Relaxed structures: I-42m Cu2CdGeTe4(001) on Fd-3m Si(100)

2 cells of Cu2CdGeTe4(001) on 5 of Si(100), with [110] along [01-3]; the film is strained by −1.3% and −1.3% in the plane and +1.8% along its normal. The learned potential PET-MAD placed the film on the substrate, for up to three pairs of terminations. DFT then relaxed up to 6 Å on each side of the interface, with the rest of the substrate held and the rest of the film rigid, and the same atoms of each slab alone.

The strained slab of I-42m Cu2CdGeTe4(001) alone (8 Cd, 16 Cu, 8 Ge and 32 Te atoms), relaxed in r2SCAN+rVV10:
64
Lattice="3.8403 7.6806 0 -7.6806 3.8403 0 0 0 35.84" pbc="T T F"
Cu 0.08 2.179 7.07
Cu -3.781 4.113 7.072
Te 0.993 4.402 7.095
Te -2.543 6.172 7.095
Te 2.996 7.641 7.095
Te -1.148 9.715 7.097
Cd -4.755 6.927 8.71
Cd 1.055 8.938 8.713
Ge -0.85 5.138 8.821
Ge -2.851 10.73 8.823
Te -1.782 3.266 10.435
Te -5.758 4.92 10.436
Te 0.054 6.943 10.483
Te -3.755 8.923 10.484
Cu 0.072 2.172 11.822
Cu -3.77 4.092 11.817
Cu 1.99 6.012 11.817
Cu -1.848 7.933 11.822
Te 1.13 4.045 13.194
Te -2.924 6.069 13.19
Te 2.837 7.989 13.19
Te -0.79 9.805 13.194
Cd -0.898 5.054 14.858
Ge -4.737 6.974 14.858
Ge 1.023 8.895 14.858
Cd -2.818 10.815 14.858
Te -1.904 3.025 16.524
Te -5.636 5.156 16.524
Te 0.124 7.076 16.524
Te -3.825 8.785 16.524
Cu 0.07 2.171 17.894
Cu -3.768 4.092 17.899
Cu 1.992 6.013 17.899
Cu -1.85 7.932 17.894
Te 0.917 4.149 19.267
Te -2.71 5.965 19.271
Te 3.051 7.885 19.271
Te -1.003 9.909 19.267
Ge -0.897 5.054 20.935
Cd -4.739 6.974 20.936
Cd 1.022 8.895 20.936
Ge -2.817 10.815 20.935
Te -1.796 3.236 22.601
Te -5.745 4.945 22.601
Te 0.016 6.865 22.601
Te -3.716 8.996 22.601
Cu 0.072 2.172 23.976
Cu -3.77 4.092 23.972
Cu 1.99 6.012 23.972
Cu -1.848 7.933 23.976
Te 1.105 4.044 25.34
Te -2.889 6.065 25.337
Te 2.871 7.985 25.337
Te -0.815 9.804 25.34
Ge -4.734 6.97 26.964
Ge 1.026 8.89 26.964
Cd -0.893 5.053 27.096
Cd -2.813 10.814 27.096
Cu 0.068 2.161 28.734
Te -2.163 3.072 28.676
Te -5.377 5.106 28.68
Te 0.383 7.026 28.68
Cu -1.852 7.921 28.734
Te -4.083 8.832 28.676
